Relaxed point defects in Mg2GeSe4 (Pnma)

Each is one defect in a periodic cell, named by the atoms that it adds and removes. Nearby atoms may have rearranged, and its site needn't be the most stable one. Unless it was free, the lattice is the bulk crystal's, which may come from another functional.

One interstitial Ge atom (Ge9Mg16Se32, charge +3, atomic moments summing to 0.7 μB), relaxed in r2SCAN:
57
Lattice="0 7.8565 -6.341 0 7.8565 6.341 13.5017 0 0" pbc="T T T"
Se 2.231 7.759 -4.762
Se 5.728 5.881 -4.709
Se 12.509 5.934 -4.73
Se 8.929 7.74 -4.723
Se 5.469 9.819 -4.545
Ge 1.167 5.905 -3.733
Mg 10.328 6.024 -3.22
Mg 6.707 7.857 -3.148
Mg 3.117 9.737 -3.121
Mg 6.536 11.79 -3.008
Ge 12.244 9.889 -2.543
Se 10.905 3.674 -1.797
Se 7.995 5.895 -1.767
Se 7.569 1.994 -1.574
Se 4.481 7.953 -1.595
Se 11.177 8.01 -1.572
Se 0.913 9.84 -1.608
Se 7.683 9.835 -1.585
Se 4.321 3.798 -1.547
Se 4.374 11.618 -1.507
Se 11.18 11.722 -1.509
Se 1.162 5.929 -1.383
Se 1.285 13.667 -1.377
Mg 1.779 3.624 -0.642
Ge 5.44 1.924 -0.532
Ge 5.545 9.805 -0.545
Mg 9.653 1.722 -0.062
Mg 3.74 6.038 0.042
Mg 13.461 7.932 -0.034
Mg 9.797 9.847 0.025
Mg 13.475 11.791 0.032
Mg 3.614 13.756 0.034
Mg 0.045 15.593 -0.039
Ge 7.999 5.966 0.55
Ge 11.576 4.265 0.585
Ge 7.859 13.728 0.596
Se 12.205 2.02 1.398
Se 12.177 9.848 1.382
Se 9.212 4.067 1.513
Se 2.254 7.735 1.484
Se 5.883 5.828 1.591
Se 2.227 11.906 1.584
Se 9.002 11.924 1.612
Se 2.46 4.106 1.723
Se 9.064 7.75 1.658
Se 5.546 9.793 1.786
Se 12.5 6.23 1.885
Ge 1.261 5.918 2.646
Mg 3.185 9.756 2.988
Mg 6.746 11.788 3.134
Mg 6.701 7.847 3.194
Mg 10.233 5.974 3.419
Ge 12.246 9.741 3.698
Se 0.953 9.488 4.521
Se 7.867 5.887 4.596
Se 4.379 7.959 4.737
Se 11.218 7.954 4.887

One interstitial Ge atom (Ge9Mg16Se32, charge +1, atomic moments summing to 0.6 μB), loosely relaxed in r2SCAN:
57
Lattice="0 7.8565 -6.341 0 7.8565 6.341 13.5017 0 0" pbc="T T T"
Se 5.79 5.885 -4.745
Se 12.514 5.867 -4.734
Se 2.276 7.724 -4.688
Se 9.015 7.757 -4.719
Se 5.622 9.815 -4.542
Ge 1.141 5.838 -3.708
Mg 10.34 5.887 -3.148
Mg 6.777 7.835 -3.139
Mg 3.129 9.817 -3.078
Mg 6.775 11.797 -3.139
Ge 12.307 9.821 -2.624
Se 7.947 5.857 -1.769
Se 4.49 7.972 -1.584
Se 11.221 7.958 -1.626
Se 0.947 9.82 -1.579
Se 7.72 9.816 -1.564
Se 4.492 11.66 -1.581
Se 11.219 11.683 -1.623
Se 4.487 3.748 -1.501
Se 11.153 3.846 -1.547
Se 1.252 5.867 -1.371
Se 1.257 13.77 -1.372
Ge 5.578 9.815 -0.551
Ge 5.821 1.959 -0.538
Ge 2.933 1.977 -0.094
Mg 9.886 9.818 -0.059
Mg 9.94 1.959 0.048
Mg 13.404 3.965 -0.031
Mg 3.634 5.939 0.038
Mg 13.441 7.864 -0.016
Mg 13.444 11.777 -0.018
Mg 3.635 13.701 0.038
Mg 13.411 15.675 -0.028
Ge 7.946 5.861 0.567
Ge 7.946 13.777 0.566
Se 12.158 9.822 1.286
Se 12.306 1.964 1.374
Se 2.242 7.743 1.549
Se 9.056 7.718 1.548
Se 2.249 11.891 1.547
Se 9.054 11.919 1.544
Se 9.009 4.021 1.62
Se 5.789 5.893 1.596
Se 12.509 5.914 1.604
Se 2.279 4.051 1.65
Se 5.521 9.816 1.8
Ge 1.135 5.94 2.633
Mg 3.109 9.816 3.03
Mg 6.855 7.871 3.076
Mg 6.858 11.762 3.073
Mg 10.339 5.893 3.193
Ge 12.165 9.823 3.658
Se 7.947 5.922 4.571
Se 0.995 9.818 4.722
Se 7.863 9.817 4.678
Se 11.164 7.936 4.791
Se 4.484 8.033 4.837

Se in place of one Mg atom (Ge8Mg15Se33, charge +2), relaxed in r2SCAN:
56
Lattice="0 7.8565 -6.341 0 7.8565 6.341 13.5017 0 0" pbc="T T T"
Se 5.797 5.891 -4.754
Se 2.23 7.771 -4.814
Se 9.014 7.766 -4.732
Se 5.488 9.812 -4.581
Ge 1.197 5.868 -3.749
Mg 6.74 7.867 -3.171
Mg 3.159 9.914 -3.173
Mg 10.265 5.934 -3.124
Ge 12.322 9.775 -2.567
Se 7.961 5.897 -1.752
Se 0.986 1.954 -1.562
Se 4.459 3.789 -1.615
Se 11.243 3.825 -1.551
Se 4.446 7.984 -1.639
Se 0.984 9.821 -1.607
Se 7.702 9.821 -1.584
Se 11.229 11.632 -1.572
Se 4.489 11.692 -1.613
Se 11.243 7.94 -1.544
Se 1.253 5.896 -1.43
Se 1.248 13.744 -1.39
Ge 5.552 1.949 -0.573
Ge 5.55 9.816 -0.585
Se 0 0.007 -0.003
Mg 9.789 1.972 0.021
Mg 0.008 3.983 0.011
Mg 3.678 5.903 -0.031
Mg 0.003 7.862 -0.003
Mg 9.825 9.808 0.023
Mg 13.49 11.743 -0.016
Mg 3.717 13.73 -0.031
Ge 7.953 5.892 0.578
Ge 7.953 13.758 0.567
Se 12.252 1.981 1.384
Se 12.249 9.828 1.423
Se 2.263 7.775 1.539
Se 2.258 11.9 1.545
Se 9.013 4.014 1.603
Se 2.271 4.089 1.565
Se 5.799 5.89 1.575
Se 12.517 5.903 1.601
Se 9.057 7.726 1.63
Se 9.045 11.918 1.609
Se 12.514 13.769 1.554
Se 5.542 9.815 1.746
Ge 1.179 5.944 2.562
Mg 3.238 9.776 3.119
Mg 6.752 3.928 3.167
Mg 10.339 5.788 3.161
Mg 6.763 7.845 3.162
Mg 6.751 11.784 3.167
Ge 12.302 9.856 3.742
Se 8.016 5.9 4.575
Se 4.49 7.945 4.722
Se 7.707 9.819 4.746
Se 11.279 7.947 4.808

Se in place of one Mg atom (Ge8Mg15Se33, charge -2), loosely relaxed in r2SCAN:
56
Lattice="0 7.8565 -6.341 0 7.8565 6.341 13.5017 0 0" pbc="T T T"
Se 1.967 8.983 -4.99
Se 12.654 6.007 -4.725
Se 9.073 7.744 -4.737
Se 5.53 9.798 -4.558
Se 2.993 7.047 -4.388
Ge 1.245 5.634 -3.669
Mg 6.723 7.848 -3.168
Mg 6.733 11.738 -3.164
Mg 6.782 3.927 -3.143
Mg 10.437 5.956 -3.141
Ge 12.324 9.911 -2.568
Se 8.016 5.901 -1.76
Se 0.905 2.1 -1.64
Se 4.513 3.795 -1.561
Se 11.222 8.037 -1.566
Se 7.723 9.809 -1.562
Se 0.947 9.914 -1.615
Se 4.51 11.602 -1.635
Se 11.203 3.913 -1.533
Se 4.579 7.859 -1.505
Se 11.192 11.754 -1.547
Se 1.197 5.879 -1.341
Se 1.229 13.895 -1.344
Ge 5.537 9.771 -0.556
Ge 5.597 1.929 -0.512
Mg 13.482 11.822 -0.055
Mg 3.669 13.497 -0.141
Mg 13.486 0.184 0.007
Mg 9.835 2.023 0.013
Mg 3.574 5.926 0.045
Mg 0.015 8.007 -0.026
Mg 9.846 9.851 0
Mg 0.004 4.025 0.119
Ge 7.908 5.917 0.581
Ge 8.036 13.73 0.567
Se 12.115 2.132 1.427
Se 12.169 9.908 1.39
Se 5.894 13.692 1.528
Se 9.006 4.084 1.607
Se 5.773 5.871 1.622
Se 12.514 6.06 1.641
Se 8.995 7.772 1.607
Se 2.246 7.903 1.556
Se 2.185 11.626 1.551
Se 9.114 11.914 1.637
Se 2.247 4.231 1.687
Se 5.562 9.831 1.801
Ge 1.191 6.063 2.629
Mg 10.371 5.962 3.194
Mg 6.73 7.846 3.189
Mg 3.185 9.786 3.237
Ge 12.271 9.945 3.717
Se 8.031 5.882 4.571
Se 4.521 7.933 4.754
Se 11.217 8.071 4.776
Se 7.745 9.808 4.752

Se in place of one Mg atom (Ge8Mg15Se33, charge -4), loosely relaxed in r2SCAN:
56
Lattice="0 7.8565 -6.341 0 7.8565 6.341 13.5017 0 0" pbc="T T T"
Se 2.313 7.792 -4.839
Se 9.012 7.767 -4.799
Se 12.552 5.965 -4.699
Se 5.248 9.581 -4.408
Ge 1.26 5.91 -3.74
Se 3.098 9.428 -3.192
Mg 6.569 11.584 -3.159
Mg 10.425 5.906 -3.146
Mg 6.801 7.804 -3.141
Ge 12.211 9.963 -2.642
Se 8.097 5.769 -1.806
Se 11.131 8.092 -1.656
Se 0.968 2.046 -1.558
Se 11.312 3.85 -1.591
Se 7.756 9.817 -1.564
Se 0.772 9.909 -1.551
Se 11.194 11.843 -1.609
Se 4.636 3.739 -1.543
Se 4.426 11.48 -1.501
Se 1.274 5.994 -1.419
Se 5.046 7.502 -1.228
Se 1.423 13.863 -1.088
Ge 6.005 1.916 -0.488
Ge 5.591 9.647 -0.513
Mg 9.873 1.985 -0.141
Mg 0.007 0.034 -0.017
Mg 13.487 4.085 0.041
Mg 13.436 7.924 -0.044
Mg 9.876 9.851 0.011
Mg 0.075 11.925 0.01
Mg 3.75 13.645 -0.041
Mg 3.467 5.974 0.205
Ge 7.829 5.794 0.541
Ge 7.969 13.747 0.51
Se 12.039 5.996 1.066
Se 12.217 2.04 1.347
Se 2.239 8.086 1.406
Se 12.243 9.909 1.367
Se 8.84 7.706 1.525
Se 8.852 3.895 1.567
Se 9.08 11.941 1.565
Se 5.842 13.668 1.579
Se 1.98 4.448 1.656
Se 5.725 5.726 1.698
Se 2.32 11.867 1.685
Se 5.556 9.807 1.809
Ge 0.759 6.36 2.644
Mg 10.332 5.908 2.984
Mg 6.703 7.8 3.168
Mg 6.786 11.713 3.194
Mg 3.223 9.769 3.269
Ge 12.332 9.835 3.711
Se 8.116 9.741 4.3
Se 7.971 5.821 4.524
Se 11.332 7.911 4.706
Se 4.627 7.939 4.769

Se in place of one Mg atom (Ge8Mg15Se33, charge +1, atomic moments summing to 0.7 μB), relaxed in r2SCAN:
56
Lattice="0 7.8565 -6.341 0 7.8565 6.341 13.5017 0 0" pbc="T T T"
Se 2.236 7.752 -4.852
Se 9.003 7.757 -4.727
Se 5.498 9.813 -4.584
Ge 1.194 5.878 -3.763
Mg 6.744 7.86 -3.176
Mg 3.118 9.912 -3.203
Mg 10.3 5.969 -3.113
Ge 12.252 9.874 -2.525
Se 7.969 5.901 -1.743
Se 4.453 7.977 -1.666
Se 0.978 1.938 -1.554
Se 7.721 1.969 -1.584
Se 4.478 3.782 -1.649
Se 11.232 3.818 -1.556
Se 0.951 9.799 -1.613
Se 7.721 9.815 -1.578
Se 4.495 11.66 -1.626
Se 11.207 7.995 -1.512
Se 1.391 13.579 -1.519
Se 1.237 5.878 -1.443
Se 11.213 11.712 -1.444
Ge 5.564 1.957 -0.577
Ge 5.561 9.8 -0.598
Mg 3.671 5.889 -0.08
Mg 3.693 13.715 -0.068
Mg 13.46 3.95 0.028
Mg 0 7.859 -0.003
Mg 0.042 11.768 -0.035
Mg 9.809 1.998 0.061
Mg 9.831 9.825 0.073
Ge 7.941 5.913 0.592
Ge 7.939 13.756 0.568
Se 2.289 4.004 1.436
Se 12.266 9.839 1.437
Se 12.111 2.138 1.512
Se 2.296 7.721 1.504
Se 2.27 11.898 1.549
Se 12.525 13.779 1.547
Se 9.007 4.053 1.619
Se 5.781 5.897 1.571
Se 12.552 5.918 1.606
Se 9.024 11.931 1.642
Se 5.782 13.744 1.577
Se 9.05 7.736 1.659
Se 5.533 9.812 1.737
Ge 1.251 5.842 2.517
Mg 3.202 9.746 3.106
Mg 6.751 3.928 3.167
Mg 10.384 5.802 3.195
Mg 6.758 7.852 3.169
Mg 6.752 11.785 3.167
Ge 12.308 9.838 3.757
Se 8.005 5.9 4.576
Se 4.499 7.956 4.72
Se 11.267 7.963 4.846
Se 0.001 7.859 6.338

Se in place of one Mg atom (Ge8Mg15Se33, charge -1, atomic moments summing to 0.7 μB), loosely relaxed in r2SCAN:
56
Lattice="0 7.8565 -6.341 0 7.8565 6.341 13.5017 0 0" pbc="T T T"
Se 12.64 5.993 -4.719
Se 9.067 7.745 -4.72
Se 5.486 9.767 -4.53
Se 2.946 7.405 -4.187
Ge 1.243 5.775 -3.661
Mg 6.778 3.917 -3.114
Mg 10.415 5.958 -3.127
Mg 6.77 7.861 -3.134
Mg 6.696 11.736 -3.129
Ge 12.328 9.88 -2.571
Se 0.91 2.149 -1.719
Se 8.018 5.882 -1.743
Se 0.984 9.866 -1.675
Se 7.733 1.945 -1.558
Se 11.225 8.023 -1.554
Se 4.482 11.609 -1.588
Se 11.226 11.738 -1.551
Se 4.491 3.766 -1.541
Se 11.198 3.907 -1.524
Se 7.721 9.824 -1.542
Se 4.642 7.82 -1.445
Se 1.22 5.879 -1.329
Se 1.242 13.903 -1.338
Ge 5.593 1.912 -0.491
Ge 5.541 9.793 -0.537
Mg 0.059 11.816 -0.092
Mg 3.756 13.587 -0.056
Mg 9.815 2.029 0.045
Mg 0.038 7.983 -0.034
Mg 9.866 9.851 0.014
Mg 13.471 4.026 0.113
Mg 3.602 5.864 0.073
Ge 7.903 5.9 0.592
Ge 8.018 13.732 0.589
Se 1.991 1.075 0.777
Se 12.129 2.092 1.417
Se 12.226 9.926 1.375
Se 2.282 11.82 1.546
Se 8.982 4.057 1.634
Se 12.516 6.055 1.638
Se 9.001 7.749 1.61
Se 2.269 7.843 1.567
Se 5.878 13.707 1.589
Se 2.224 4.159 1.674
Se 5.774 5.858 1.651
Se 9.103 11.913 1.652
Se 5.568 9.823 1.817
Ge 1.185 6.012 2.637
Mg 10.351 5.891 3.17
Mg 6.762 7.834 3.204
Mg 3.211 9.793 3.183
Ge 12.233 9.942 3.704
Se 8.024 5.868 4.596
Se 11.136 8.08 4.721
Se 4.537 7.911 4.753
Mg 13.26 7.943 6.266

Se in place of one Mg atom (Ge8Mg15Se33, charge -3, atomic moments summing to 0.6 μB), loosely relaxed in r2SCAN:
56
Lattice="0 7.8565 -6.341 0 7.8565 6.341 13.5017 0 0" pbc="T T T"
Se 2.289 7.782 -4.832
Se 8.992 7.777 -4.803
Se 12.527 5.993 -4.721
Se 5.231 9.592 -4.428
Ge 1.219 5.93 -3.742
Mg 10.394 5.92 -3.167
Mg 6.787 7.808 -3.174
Mg 6.569 11.581 -3.18
Se 3.136 9.444 -3.135
Ge 12.213 9.932 -2.593
Se 8.083 5.773 -1.815
Se 0.971 2.073 -1.56
Se 4.623 3.76 -1.588
Se 11.291 3.895 -1.554
Se 11.148 8.044 -1.599
Se 7.744 9.821 -1.576
Se 11.148 11.795 -1.57
Se 0.779 9.937 -1.514
Se 4.383 11.452 -1.527
Se 1.249 6.018 -1.412
Se 5.06 7.5 -1.246
Se 1.307 13.884 -1.238
Ge 5.98 1.925 -0.508
Ge 5.59 9.641 -0.526
Mg 9.845 1.99 -0.131
Mg 3.692 13.711 -0.088
Mg 13.492 0.09 0.007
Mg 13.495 4.078 0.026
Mg 13.436 7.962 -0.003
Mg 9.848 9.842 0.023
Mg 13.494 11.932 0.007
Mg 3.541 5.885 0.073
Ge 7.847 5.787 0.529
Ge 7.944 13.753 0.51
Se 12.21 2.06 1.395
Se 12.309 6.023 1.418
Se 12.216 9.936 1.409
Se 2.134 4.291 1.535
Se 8.906 7.674 1.517
Se 2.238 8.003 1.471
Se 5.806 13.665 1.543
Se 8.898 3.916 1.569
Se 2.283 11.916 1.617
Se 9.062 11.948 1.56
Se 5.741 5.724 1.673
Se 5.548 9.796 1.793
Ge 1.053 6.147 2.572
Mg 10.286 5.905 3.088
Mg 6.714 7.802 3.148
Mg 6.779 11.724 3.162
Mg 3.229 9.817 3.262
Ge 12.321 9.877 3.749
Se 8.083 9.751 4.305
Se 7.939 5.824 4.523
Se 4.601 7.95 4.735
Se 11.307 7.967 4.749

Se in place of one Ge atom (Ge7Mg16Se33, charge +2), loosely relaxed in r2SCAN:
56
Lattice="0 7.8565 -6.341 0 7.8565 6.341 13.5017 0 0" pbc="T T T"
Se 2.286 7.724 -4.76
Se 12.545 5.887 -4.738
Se 9.036 7.738 -4.744
Se 5.47 9.819 -4.591
Ge 1.193 5.868 -3.736
Mg 6.756 7.84 -3.281
Mg 3.002 9.82 -3.265
Mg 6.833 3.982 -3.117
Mg 10.387 5.887 -3.143
Ge 12.282 9.821 -2.605
Se 7.993 5.956 -1.766
Se 4.492 3.795 -1.669
Se 7.734 1.963 -1.579
Se 11.227 3.823 -1.556
Se 4.411 7.994 -1.641
Se 11.193 7.982 -1.561
Se 0.937 9.82 -1.597
Se 7.754 9.821 -1.606
Se 4.409 11.648 -1.636
Se 11.191 11.658 -1.559
Se 0.945 1.962 -1.546
Se 1.28 5.911 -1.4
Se 1.285 13.726 -1.401
Ge 5.571 1.962 -0.599
Se 5.564 9.821 -0.563
Mg 9.915 1.963 0.019
Mg 13.478 3.941 0.007
Mg 3.616 5.837 0.028
Mg 13.484 7.859 0.006
Mg 13.486 11.781 0.005
Mg 3.618 13.807 0.029
Mg 13.476 15.697 0.008
Mg 9.963 9.819 0.097
Ge 7.963 5.906 0.566
Ge 7.963 13.736 0.567
Se 12.267 1.964 1.408
Se 12.299 9.821 1.429
Se 2.274 7.747 1.547
Se 2.277 11.893 1.547
Se 9.031 4.044 1.596
Se 2.291 4.059 1.579
Se 5.789 5.933 1.552
Se 12.547 5.893 1.603
Se 9.028 7.749 1.623
Se 9.022 11.889 1.621
Se 5.788 13.709 1.553
Se 5.476 9.816 1.829
Ge 1.195 5.913 2.604
Mg 6.754 3.944 3.058
Mg 10.387 5.893 3.198
Mg 6.837 7.801 3.224
Mg 2.981 9.823 3.173
Ge 12.3 9.821 3.762
Se 7.992 5.828 4.576
Se 4.489 7.992 4.663
Se 11.231 7.959 4.784

Se in place of one Ge atom (Ge7Mg16Se33, charge +1, atomic moments summing to 0.7 μB), relaxed in r2SCAN:
56
Lattice="0 7.8565 -6.341 0 7.8565 6.341 13.5017 0 0" pbc="T T T"
Se 2.271 7.727 -4.768
Se 12.538 5.887 -4.74
Se 9.033 7.73 -4.743
Se 5.482 9.818 -4.583
Ge 1.19 5.871 -3.738
Mg 6.756 7.844 -3.253
Mg 3.049 9.821 -3.242
Mg 6.795 3.963 -3.118
Mg 10.382 5.886 -3.147
Ge 12.296 9.821 -2.6
Se 7.996 5.935 -1.767
Se 4.425 7.945 -1.691
Se 7.799 9.82 -1.671
Se 4.429 11.698 -1.687
Se 0.948 1.964 -1.566
Se 7.726 1.964 -1.561
Se 4.48 3.812 -1.619
Se 11.225 3.817 -1.555
Se 11.221 7.973 -1.56
Se 0.953 9.821 -1.596
Se 11.217 11.666 -1.557
Se 1.256 5.894 -1.402
Se 1.255 13.744 -1.402
Ge 5.559 1.963 -0.581
Se 5.576 9.82 -0.557
Mg 9.899 1.962 0.022
Mg 13.483 3.937 0.005
Mg 3.612 5.86 0.008
Mg 13.496 7.856 0.002
Mg 13.496 11.783 0.002
Mg 3.611 13.784 0.008
Mg 13.482 15.703 0.005
Mg 9.927 9.819 0.055
Ge 7.955 5.909 0.567
Ge 7.954 13.732 0.568
Se 12.262 1.964 1.408
Se 12.28 9.821 1.415
Se 2.276 4.056 1.571
Se 9.03 4.052 1.596
Se 5.786 5.925 1.558
Se 12.54 5.895 1.601
Se 2.274 7.75 1.555
Se 9.023 7.753 1.619
Se 2.277 11.891 1.553
Se 9.017 11.886 1.618
Se 5.785 13.716 1.558
Se 5.487 9.817 1.899
Ge 1.191 5.91 2.603
Mg 6.756 3.939 3.087
Mg 10.383 5.894 3.194
Mg 6.799 7.82 3.224
Mg 3.045 9.823 3.184
Ge 12.3 9.821 3.75
Se 7.998 5.849 4.574
Se 4.479 7.973 4.715
Se 11.228 7.966 4.783

Mg in place of one Se atom (Ge8Mg17Se31, charge +2), loosely relaxed in r2SCAN:
56
Lattice="0 7.8565 -6.341 0 7.8565 6.341 13.5017 0 0" pbc="T T T"
Se 5.851 5.929 -4.768
Se 9.073 7.813 -4.766
Se 12.631 5.882 -4.744
Se 2.335 7.637 -4.731
Se 5.523 9.823 -4.494
Ge 1.252 5.784 -3.677
Mg 10.444 6.004 -3.241
Mg 6.897 7.91 -3.181
Mg 6.722 11.827 -3.081
Mg 3.294 9.466 -3.019
Ge 12.479 9.87 -2.623
Se 11.009 3.733 -1.772
Se 8.082 5.916 -1.79
Se 7.524 2.092 -1.578
Se 4.744 7.914 -1.569
Se 11.352 8.013 -1.648
Se 1.111 9.782 -1.584
Se 7.814 9.901 -1.568
Se 4.474 11.605 -1.599
Se 11.354 11.682 -1.586
Se 1.364 13.609 -1.509
Se 1.242 5.813 -1.298
Se 3.995 3.693 -1.167
Ge 5.419 1.923 -0.482
Ge 5.674 9.858 -0.536
Mg 9.697 1.86 -0.163
Mg 3.8 6.121 -0.053
Mg 0.105 15.521 -0.127
Mg 10.001 9.823 -0.039
Mg 0.151 11.796 -0.021
Mg 3.629 13.675 -0.019
Mg 1.473 3.552 0.052
Mg 0.1 7.887 0.051
Ge 8.023 5.942 0.546
Ge 7.988 13.797 0.538
Mg 11.583 4.323 0.611
Se 12.702 2.125 1.344
Se 12.32 9.87 1.39
Se 2.366 7.543 1.549
Se 9.152 11.982 1.511
Se 9.138 4.043 1.552
Se 5.885 5.876 1.586
Se 9.087 7.777 1.599
Se 2.36 11.835 1.612
Se 12.572 6.201 1.828
Se 5.562 9.871 1.807
Ge 1.361 5.447 2.409
Mg 3.144 9.643 3.048
Mg 6.966 11.829 2.999
Mg 6.763 7.896 3.166
Mg 10.389 5.985 3.321
Ge 12.318 9.784 3.723
Se 8.002 5.957 4.546
Se 1.001 9.61 4.62
Se 4.466 7.927 4.744
Se 11.228 7.999 4.864

Mg in place of one Se atom (Ge8Mg17Se31, charge +4), loosely relaxed in r2SCAN:
56
Lattice="0 7.8565 -6.341 0 7.8565 6.341 13.5017 0 0" pbc="T T T"
Se 5.848 5.912 -4.694
Se 8.997 7.865 -4.717
Se 12.486 5.876 -4.632
Se 5.403 9.837 -4.552
Se 2.386 7.722 -4.517
Ge 1.117 5.818 -3.644
Mg 6.789 7.927 -3.174
Mg 10.271 6.056 -3.143
Mg 3.196 9.577 -2.781
Ge 12.355 9.901 -2.642
Se 7.963 5.924 -1.764
Se 7.718 2.047 -1.569
Se 11.111 3.853 -1.598
Se 11.283 8.038 -1.622
Se 7.758 9.891 -1.61
Se 4.47 11.625 -1.573
Se 11.237 11.722 -1.623
Se 4.652 7.943 -1.477
Se 0.964 9.912 -1.546
Se 1.232 5.762 -1.269
Se 1.356 13.699 -1.288
Se 3.987 3.562 -1.244
Ge 5.639 1.94 -0.538
Ge 5.677 9.872 -0.513
Mg 2.753 1.482 -0.153
Mg 3.797 5.964 -0.073
Mg 0.018 7.928 -0.061
Mg 9.875 9.85 -0.065
Mg 13.367 11.816 0.032
Mg 13.268 15.534 0.039
Mg 9.879 2.04 0.119
Mg 12.936 4.37 0.142
Mg 3.761 13.678 0.083
Ge 7.961 5.912 0.566
Ge 7.967 13.852 0.556
Se 12.497 2.077 1.322
Se 2.431 7.733 1.448
Se 12.158 9.865 1.373
Se 2.212 11.944 1.517
Se 9.173 12.035 1.491
Se 9.041 4.085 1.636
Se 5.802 5.903 1.604
Se 9.043 7.779 1.552
Se 5.656 9.918 1.833
Se 12.571 6.252 1.874
Mg 3.266 9.892 2.867
Mg 7.071 11.82 3.028
Ge 0.948 7.012 3.102
Mg 6.863 7.911 3.095
Mg 6.74 3.966 3.193
Mg 10.245 5.946 3.235
Ge 12.036 9.818 3.68
Se 0.884 9.305 4.252
Se 7.911 5.974 4.573
Se 4.451 7.937 4.794
Se 11.063 8.015 4.848

Mg in place of one Se atom (Ge8Mg17Se31, charge -2), relaxed in r2SCAN:
56
Lattice="0 7.8565 -6.341 0 7.8565 6.341 13.5017 0 0" pbc="T T T"
Se 2.231 7.795 -4.762
Se 9.037 7.687 -4.673
Se 5.66 9.729 -4.656
Se 12.52 6.171 -4.443
Ge 1.206 5.913 -3.64
Mg 3.332 9.881 -3.509
Mg 6.799 7.775 -3.209
Mg 10.409 5.75 -2.916
Ge 12.71 9.846 -2.495
Se 10.88 11.455 -2.012
Se 7.968 5.844 -1.805
Se 4.531 7.84 -1.78
Se 11.252 3.601 -1.584
Se 4.523 3.728 -1.645
Se 11.276 7.953 -1.556
Se 7.651 9.801 -1.594
Se 4.258 11.48 -1.558
Se 1.185 5.954 -1.329
Se 1.09 13.189 -1.134
Ge 5.59 1.894 -0.658
Ge 5.503 9.667 -0.606
Mg 12.139 12.773 -0.279
Mg 3.528 5.956 -0.06
Mg 10.03 9.797 -0.122
Mg 1.422 10.776 -0.085
Mg 10.058 1.76 -0.014
Mg 13.488 3.854 -0.002
Mg 3.522 13.797 0.032
Mg 13.496 0.088 0.059
Mg 13.239 7.881 0.156
Ge 7.923 5.869 0.533
Ge 7.992 13.732 0.537
Se 2.234 8.447 0.848
Se 12.541 10.369 0.921
Se 12.293 1.993 1.421
Se 9 4.042 1.525
Se 2.293 4.094 1.532
Se 5.744 5.856 1.534
Se 5.821 13.655 1.505
Se 9.014 7.752 1.561
Se 9.094 11.874 1.556
Se 12.646 5.916 1.695
Se 5.523 9.751 1.742
Se 2.612 12.063 1.88
Ge 1.409 6.137 2.793
Mg 6.789 3.875 3.101
Mg 10.407 5.936 3.106
Mg 6.762 7.798 3.127
Mg 3.024 9.626 3.084
Mg 6.788 11.704 3.118
Ge 12.226 9.473 3.478
Se 7.934 5.827 4.529
Se 4.46 7.865 4.679
Se 0.953 9.683 4.681
Se 7.763 9.725 4.72
Se 11.204 7.394 5.152

Mg in place of one Se atom (Ge8Mg17Se31, charge -4), relaxed in r2SCAN:
56
Lattice="0 7.8565 -6.341 0 7.8565 6.341 13.5017 0 0" pbc="T T T"
Mg 0.031 7.884 -6.135
Se 8.931 7.685 -4.872
Se 5.5 9.601 -4.765
Se 2.086 7.405 -4.413
Ge 0.844 5.478 -3.354
Mg 10.391 5.792 -3.256
Mg 6.769 7.833 -3.188
Mg 2.974 9.462 -3.18
Se 3.913 11.878 -2.9
Ge 12.216 9.761 -2.602
Se 7.991 5.803 -1.941
Se 7.762 9.825 -1.794
Se 11.304 3.846 -1.619
Se 11.254 7.834 -1.611
Se 4.603 8.294 -1.589
Se 0.878 9.796 -1.591
Se 11.175 11.663 -1.641
Se 4.718 3.696 -1.506
Se 1.096 13.804 -1.235
Ge 5.717 1.678 -0.736
Ge 5.551 10.407 -0.642
Se 2 5.971 -0.513
Se 1.638 2.269 -0.373
Mg 10.013 1.928 -0.171
Mg 9.827 9.796 -0.176
Mg 13.437 4.224 -0.138
Mg 13.408 11.782 0.047
Mg 13.495 7.897 0.231
Mg 3.288 13.734 0.155
Ge 7.953 5.883 0.395
Ge 7.825 13.687 0.487
Mg 3.787 7.585 0.694
Mg 3.278 4.081 0.788
Se 5.759 5.815 1.348
Se 12.02 9.844 1.264
Se 12.181 2.009 1.426
Se 12.322 13.727 1.436
Se 8.927 4.012 1.469
Se 8.987 7.71 1.486
Se 8.894 11.813 1.479
Se 5.679 13.611 1.544
Se 12.475 5.888 1.603
Se 2.2 11.685 1.6
Se 5.425 9.574 1.796
Se 1.821 8.146 2.207
Ge 1.329 5.701 2.643
Mg 6.632 3.787 2.933
Mg 6.719 11.569 3.04
Mg 6.744 7.705 3.072
Mg 10.416 5.959 3.165
Ge 12.739 9.844 3.624
Mg 2.953 9.995 3.632
Se 7.912 5.742 4.469
Se 7.867 9.64 4.586
Se 4.52 7.712 4.711
Se 11.363 8.007 4.721
